Computed properties of MgLa2Co2 (Immm)

The starting structure is a guess, made by putting other elements into a known structure and scaling its cell.

Our DFT code relaxed the cell in r2SCAN, with our DFT code's soft PAW datasets, plane waves to 500 eV, Gaussian smearing of 0.1 eV. That geometry also served for the hybrid HSE06 (our DFT code). A copy was also relaxed with PBEsol (our DFT code) and the machine-learned potential MACE-MPA-0.

Computing times, on virtual CPUs of a shared AMD EPYC server
Method | k-points | One run
r2SCAN (our DFT code) | 10×10×10 | 86 s on 1 CPU
r2SCAN (VASP) | 10×10×10 | not given
PBEsol (our DFT code) | 10×10×10 | 48 s on 1 CPU
rMS-RPBEl (VASP) | 10×10×10 | not given
r2SCAN+rVV10 (our DFT code) | 10×10×10 | 56 s on 1 CPU
HSE06 (our DFT code) | 10×10×10 | 75 s on 12 CPUs
MACE-MPA-0 | n/a | under 1 s on 1 CPU
One run is the wall time to compute the 5-atom cell from scratch, at fixed geometry with those k-points, plus any analysis of its bands, orbitals and charges, which differs between methods.

The properties listed below are for a state with no moment on Co. HSE06 tends to make a metal's bands too wide and its moments too large, so a GGA is often nearer to measurement. The density of states is a broadened average over interpolated bands, and can be 20% or more from the value at the Fermi level itself.

The crystal is orthorhombic (Immm). Its primitive cell in extended XYZ format, in Å:
5
Lattice="-2.2087 2.8976 4.2989 2.2087 -2.8976 4.2989 2.2087 2.8976 -4.2989" pbc="T T T"
Mg 2.209 0 0
Co 0 1.794 0
Co 0 4.001 0
La 0 0 2.496
La 0 0 6.102

Property | Method and value
Formation energy (eV/atom) | r2SCAN gives 0.097, PBEsol gives −0.030, MACE-MPA-0 gives −0.066
Volume per atom (Å³) | r2SCAN gives 22.01, PBEsol gives 20.95, MACE-MPA-0 gives 22.50
Bulk modulus (GPa) | MACE-MPA-0 gives 45
Density of states at E_F (states/eV per atom) | r2SCAN gives 0.63, HSE06 gives 0.37, PBEsol gives 0.79
Highest phonon at Γ (cm⁻¹) | PBEsol gives 241, MACE-MPA-0 gives 239

It has no band gap in r2SCAN. It has none in HSE06 either.

At 0 K, MACE-MPA-0 finds no imaginary vibration in a supercell of 40 atoms. In r2SCAN it is unstable against its elements.